Relaxed structures: Fm-3m BaO(100) on P4/nmm BaZrN2(001)

5 cells of BaO(100) on 4 of BaZrN2(001), with [031] along [100]; the film is strained by −4.5% and −4.5% in the plane and +3.6% along its normal. The learned potential PET-MAD placed the film on the substrate, for up to three pairs of terminations. DFT then relaxed up to 6 Å on each side of the interface, with the rest of the substrate held and the rest of the film rigid, and the same atoms of each slab alone.

The interface (59 Ba, 48 N, 35 O and 24 Zr atoms), relaxed in r2SCAN+rVV10:
166
Lattice="8.3253 0 0 0 8.3253 0 0 0 56" pbc="T T F"
Ba 0.007 2.078 6.533
Ba 4.17 2.078 6.533
Ba 0.007 6.241 6.533
Ba 4.17 6.241 6.533
N 2.077 4.157 6.882
N 6.24 4.157 6.882
N 2.077 8.32 6.882
N 6.24 8.32 6.882
Zr 2.082 4.161 8.858
Zr 6.245 4.161 8.858
Zr 2.082 8.323 8.858
Zr 6.245 8.323 8.858
N 2.081 2.079 9.595
N 6.244 2.079 9.595
N 0.002 4.159 9.592
N 4.165 4.159 9.592
N 2.081 6.242 9.595
N 6.244 6.242 9.595
N 0.002 8.322 9.592
N 4.165 8.322 9.592
Zr 0 2.081 10.315
Zr 4.163 2.081 10.315
Zr 0 6.244 10.315
Zr 4.163 6.244 10.315
N 0 2.081 12.305
N 4.163 2.081 12.305
N 0 6.244 12.305
N 4.163 6.244 12.305
Ba 2.081 0 12.487
Ba 6.244 0 12.487
Ba 2.081 4.163 12.487
Ba 6.244 4.163 12.487
Ba 0 2.081 15.032
Ba 4.163 2.081 15.032
Ba 0 6.244 15.032
Ba 4.163 6.244 15.032
N 2.081 0 15.215
N 6.244 0 15.215
N 2.081 4.163 15.215
N 6.244 4.163 15.215
Zr 2.081 0 17.206
Zr 6.244 0 17.206
Zr 2.081 4.163 17.206
Zr 6.244 4.163 17.206
N 0 0 17.941
N 4.163 0 17.941
N 2.081 2.081 17.941
N 6.244 2.081 17.941
N 0 4.163 17.941
N 4.163 4.163 17.941
N 2.081 6.244 17.941
N 6.244 6.244 17.941
Zr 0 2.081 18.674
Zr 4.163 2.081 18.674
Zr 0 6.244 18.674
Zr 4.163 6.244 18.674
N 0 2.081 20.666
N 4.163 2.081 20.666
N 0 6.244 20.666
N 4.163 6.244 20.666
Ba 2.081 0 20.849
Ba 6.244 0 20.849
Ba 2.081 4.163 20.849
Ba 6.244 4.163 20.849
Ba 0 2.081 23.394
Ba 4.163 2.081 23.394
Ba 0 6.244 23.394
Ba 4.163 6.244 23.394
N 2.081 0 23.576
N 6.244 0 23.576
N 2.081 4.163 23.576
N 6.244 4.163 23.576
Zr 2.075 0.002 25.567
Zr 2.084 4.166 25.566
Zr 6.249 4.16 25.564
Zr 6.242 8.318 25.564
N 4.152 0 26.299
N 8.315 0.002 26.288
N 2.084 2.092 26.312
N 6.237 2.072 26.292
N 0.01 4.161 26.285
N 4.172 4.152 26.302
N 6.245 6.234 26.279
N 2.085 6.253 26.291
Zr 4.163 2.068 27.036
Zr 8.313 2.088 27.008
Zr 0.002 6.249 27.045
Zr 4.172 6.235 27.004
N 4.144 2.081 29.032
N 8.283 2.139 28.989
N 4.175 6.219 28.985
N 0.021 6.31 29.016
Ba 1.897 3.867 29.25
Ba 6.507 0.214 29.302
Ba 5.972 4.315 29.286
Ba 2.348 8.047 29.28
Ba 4.189 1.895 31.859
O 6.627 0.938 32.184
Ba 7.66 3.468 32.248
O 5.161 4.298 32.197
O 1.807 2.815 32.34
Ba 5.852 6.771 32.294
O 3.271 7.804 32.326
Ba 0.776 0.188 32.372
Ba 2.584 5.315 32.354
O 0.06 5.995 32.684
O 0.838 0.225 35.003
O 7.563 3.454 35.009
O 2.601 5.227 35.015
O 5.826 6.828 34.971
Ba 6.653 1.012 35.089
Ba 1.76 2.712 35.081
Ba 5.071 4.31 35.07
Ba 3.365 7.748 35.102
Ba 0.036 5.997 35.202
O 4.218 1.875 35.361
Ba 0.881 0.195 37.993
O 6.709 1.028 37.993
Ba 4.211 1.86 37.993
O 1.714 2.693 37.993
Ba 7.541 3.525 37.993
O 5.044 4.358 37.993
Ba 2.546 5.19 37.993
O 0.049 6.023 37.993
Ba 5.876 6.856 37.993
O 3.379 7.688 37.993
O 0.881 0.195 40.851
Ba 6.709 1.028 40.851
O 4.211 1.86 40.851
Ba 1.714 2.693 40.851
O 7.541 3.525 40.851
Ba 5.044 4.358 40.851
O 2.546 5.19 40.851
Ba 0.049 6.023 40.851
O 5.876 6.856 40.851
Ba 3.379 7.688 40.851
Ba 0.881 0.195 43.709
O 6.709 1.028 43.709
Ba 4.211 1.86 43.709
O 1.714 2.693 43.709
Ba 7.541 3.525 43.709
O 5.044 4.358 43.709
Ba 2.546 5.19 43.709
O 0.049 6.023 43.709
Ba 5.876 6.856 43.709
O 3.379 7.688 43.709
Ba 6.708 1.029 46.58
Ba 1.713 2.694 46.58
Ba 5.043 4.359 46.58
Ba 0.048 6.024 46.58
Ba 3.378 7.689 46.58
O 0.878 0.198 46.657
O 4.208 1.863 46.657
O 7.538 3.529 46.657
O 2.543 5.194 46.657
O 5.873 6.859 46.657
O 6.708 1.022 49.23
O 1.713 2.688 49.23
O 5.043 4.353 49.23
O 0.048 6.018 49.23
O 3.378 7.683 49.23
Ba 0.883 0.193 49.436
Ba 4.213 1.858 49.436
Ba 7.543 3.523 49.436
Ba 2.548 5.188 49.436
Ba 5.878 6.853 49.436

The strained slab of Fm-3m BaO(100) alone (35 Ba and 35 O atoms), relaxed in r2SCAN+rVV10:
70
Lattice="8.3253 0 0 0 8.3253 0 0 0 30.24" pbc="T T F"
Ba 0.875 0.18 6.544
Ba 4.205 1.845 6.544
Ba 7.535 3.51 6.544
Ba 2.54 5.175 6.544
Ba 5.87 6.84 6.544
O 6.703 1.012 6.74
O 1.707 2.677 6.74
O 5.038 4.342 6.74
O 0.042 6.007 6.74
O 3.373 7.672 6.74
O 0.874 0.18 9.259
O 4.204 1.846 9.259
O 7.535 3.511 9.259
O 2.539 5.176 9.259
O 5.869 6.841 9.259
Ba 6.702 1.013 9.39
Ba 1.707 2.678 9.39
Ba 5.037 4.343 9.39
Ba 0.042 6.008 9.39
Ba 3.372 7.673 9.39
Ba 0.876 0.182 12.262
O 6.703 1.014 12.262
Ba 4.206 1.847 12.262
O 1.708 2.679 12.262
Ba 7.536 3.512 12.262
O 5.038 4.345 12.262
Ba 2.541 5.177 12.262
O 0.043 6.01 12.262
Ba 5.871 6.842 12.262
O 3.373 7.675 12.262
O 0.876 0.182 15.12
Ba 6.703 1.014 15.12
O 4.206 1.847 15.12
Ba 1.708 2.679 15.12
O 7.536 3.512 15.12
Ba 5.038 4.345 15.12
O 2.541 5.177 15.12
Ba 0.043 6.01 15.12
O 5.871 6.842 15.12
Ba 3.373 7.675 15.12
Ba 0.876 0.182 17.978
O 6.703 1.014 17.978
Ba 4.206 1.847 17.978
O 1.708 2.679 17.978
Ba 7.536 3.512 17.978
O 5.038 4.345 17.978
Ba 2.541 5.177 17.978
O 0.043 6.01 17.978
Ba 5.871 6.842 17.978
O 3.373 7.675 17.978
Ba 6.703 1.015 20.849
Ba 1.708 2.68 20.849
Ba 5.038 4.345 20.849
Ba 0.043 6.01 20.849
Ba 3.373 7.676 20.849
O 0.873 0.185 20.926
O 4.203 1.85 20.926
O 7.533 3.515 20.926
O 2.538 5.18 20.926
O 5.868 6.845 20.926
O 6.703 1.009 23.499
O 1.708 2.674 23.499
O 5.038 4.339 23.499
O 0.043 6.004 23.499
O 3.373 7.669 23.499
Ba 0.877 0.179 23.705
Ba 4.207 1.844 23.705
Ba 7.537 3.51 23.705
Ba 2.542 5.175 23.705
Ba 5.872 6.84 23.705
